Relaxed point defects in V8C7 (P4332)

Each is one defect in a periodic cell, named by the atoms that it adds and removes. Nearby atoms may have rearranged, and its site needn't be the most stable one. Unless it was free, the lattice is the bulk crystal's, which may come from another functional.

One interstitial F atom (C56FV64), relaxed in LDA with the lattice free:
121
Lattice="0.0013 8.1923 -8.1923 -8.1923 8.1923 0.0013 16.3834 -16.3834 16.3834" pbc="T T T"
V -3.22 11.216 -7.195
V -0.987 9.061 -7.124
V -7.186 13.158 -5.171
V -1.172 7.145 -5.081
V -3.042 9.236 -5.136
V -5.093 11.29 -5.09
V -5.161 9.196 -3.214
C 1.028 5.149 -3.11
V 2.924 5.127 -3.128
V -0.868 5.165 -3.099
C -1.024 7.161 -3.084
V -1.011 9.194 -3.104
V -3.115 11.111 -3.057
V -7.144 11.241 -3.055
C -5.111 11.261 -3.068
V -3.089 7.319 -3.032
C -3.103 9.215 -3.043
V -1.029 3.121 -1.181
V 3.094 3.208 -1.074
V -1.056 7.14 -1.053
V 5.26 1.041 -0.986
V 0.89 1.066 -1.011
C 1.029 3.062 -1.024
C 5.12 3.067 -1.03
C -1.025 5.115 -1.03
V 1 5.084 -1.006
V -5.073 7.03 -1.048
C -3.078 7.169 -1.036
V -3.019 5.11 -0.878
V -7.12 7.187 0.867
C 1.03 1.023 1.015
C 5.121 1.029 1.009
C 3.075 3.037 0.984
V 4.971 3.025 0.998
V 1.179 3.051 0.973
C -3.037 5.089 1.019
C 1.021 5.116 1.025
V 3.054 5.129 1.045
V -5.141 5.154 1.046
V -0.975 5.271 1.04
C -5.124 7.175 1.017
V -3.091 7.189 0.997
C 7.201 -1.025 1.05
V 7.179 0.872 1.068
V 3.056 0.979 1.155
V -3.048 5.073 2.915
C 3.043 0.989 3.04
V 5.15 1.046 3.031
V 0.976 1.176 3.034
C 0.993 3.073 3.032
V 1.006 4.968 3.022
C 3.074 -3.07 3.07
V 3.226 -1.075 3.074
C 5.123 -1.058 3.096
V 7.019 -1.046 3.112
C -1.017 1.023 3.062
C -3.064 3.077 3.07
V 3.096 3.098 3.076
C -1.021 5.119 3.067
V -1.067 3.092 3.218
V 3.02 0.995 4.893
C 7.136 -5.087 5.112
V 7.322 -3.028 5.093
C 9.217 -3.038 5.08
V 11.114 -3.04 5.063
C 3.074 -1.031 5.109
C 7.174 -1.031 5.108
C 1.027 1.016 5.113
V 5.076 2.92 5.136
V 1.053 3.045 5.141
C 3.082 3.073 5.116
V 5.101 -0.874 5.162
C 5.085 1.023 5.152
V 1.048 -0.978 5.266
V 7.138 -5.071 7.009
V 11.295 -4.899 7.107
C 3.106 -3.099 7.129
V 3.129 -1.247 7.134
V 7.161 -1.052 7.142
C 7.144 -7.137 7.196
V 8.997 -7.114 7.19
V 13.537 -7.141 7.216
C 9.217 -5.122 7.169
C 7.165 -3.078 7.162
V 9.192 -3.083 7.183
C 1.063 -0.988 7.163
C 5.121 -1.026 7.155
F 3.074 1.023 7.163
V 5.173 -3.106 7.316
V 1.073 -1.003 9.06
C 15.398 -9.218 9.243
C 9.213 -7.169 9.216
C 13.316 -7.162 9.208
C 11.267 -5.158 9.173
V 9.37 -5.143 9.163
C 5.156 -3.108 9.212
C 9.213 -3.07 9.216
V 7.216 -2.921 9.232
C 3.067 -1.024 9.212
V 5.096 -0.998 9.184
V 11.238 -7.224 9.432
V 5.143 -3.118 11.107
C 9.186 -5.121 11.228
C 11.266 -11.26 11.263
V 11.42 -9.267 11.291
C 13.316 -9.251 11.293
C 7.174 -7.169 11.255
C 11.233 -7.201 11.284
V 9.168 -7.017 11.25
C 5.128 -5.115 11.256
C 7.17 -3.072 11.258
V 7.124 -5.1 11.411
C 15.332 -13.281 13.306
C 11.266 -9.213 13.31
V 7.205 -7.192 13.279
C 9.227 -7.175 13.309
V 9.238 -9.171 13.458
C 11.3 -11.239 15.322
C 15.388 -15.327 15.386
C 13.32 -13.307 15.354
C 9.252 -9.182 15.354
